Relaxed crystal structures

LaRhWO6 (C2/m), relaxed in r2SCAN+U:
{"group": "C2/m", "cell": {"a": 7.675, "b": 7.772, "c": 7.913, "beta": 90.34}, "sites": [["La", "4g", 0, 0.2522, 0], ["W", "4i", 0.2522, 0, 0.2812], ["Rh", "4i", 0.7514, 0, 0.2515], ["O", "4i", 0.2926, 0, -0.0018], ["O", "4i", 0.2124, 0, 0.4982], ["O", "4i", 0.0087, 0, 0.1966], ["O", "4i", 0.4916, 0, 0.2748], ["O", "8j", 0.2485, 0.2406, 0.2264]]}

RhIrWO6 (P321), relaxed in r2SCAN+U:
{"group": "P321", "cell": {"a": 8.503, "c": 4.609}, "sites": [["W", "1a", 0, 0, 0], ["W", "2d", "1/3", "2/3", 0.5099], ["Rh", "3e", 0.3393, 0, 0], ["Ir", "3f", 0.6712, 0, 0.5], ["O", "6g", 0.1044, 0.8906, 0.7586], ["O", "6g", 0.4346, 0.5548, 0.757], ["O", "6g", 0.2367, 0.7851, 0.2706]]}

Ir2WO6 (P321), relaxed in r2SCAN+U:
{"group": "P321", "cell": {"a": 8.426, "c": 4.694}, "sites": [["W", "1a", 0, 0, 0], ["W", "2d", "1/3", "2/3", 0.5093], ["Ir", "3e", 0.331, 0, 0], ["Ir", "3f", 0.6648, 0, 0.5], ["O", "6g", 0.0996, 0.885, 0.7531], ["O", "6g", 0.4427, 0.5625, 0.76], ["O", "6g", 0.2361, 0.7856, 0.2688]]}

Rh3IrW2O12 (Cmm2), relaxed in r2SCAN+U:
{"group": "Cmm2", "cell": {"a": 6.526, "b": 6.536, "c": 9.149}, "sites": [["W", "2a", 0, 0, 0], ["W", "2b", 0, 0.5, 0.5031], ["Ir", "2a", 0, 0, 0.3338], ["Rh", "2a", 0, 0, 0.6712], ["Rh", "2b", 0, 0.5, 0.1697], ["Rh", "2b", 0, 0.5, 0.8345], ["O", "4d", 0.2995, 0, 0.0016], ["O", "4d", 0.3041, 0, 0.3465], ["O", "4d", 0.3053, 0, 0.6593], ["O", "4e", 0, 0.199, 0.5025], ["O", "4e", 0, 0.1964, 0.8461], ["O", "4e", 0, 0.194, 0.1591]]}

Rh2WO6 (P312), relaxed in r2SCAN+U:
{"group": "P312", "cell": {"a": 4.937, "c": 4.515}, "sites": [["Rh", "1a", 0, 0, 0], ["Rh", "1d", "1/3", "2/3", 0.5], ["W", "1e", "2/3", "1/3", 0], ["O", "6l", 0.3507, 0.0101, 0.7552]]}
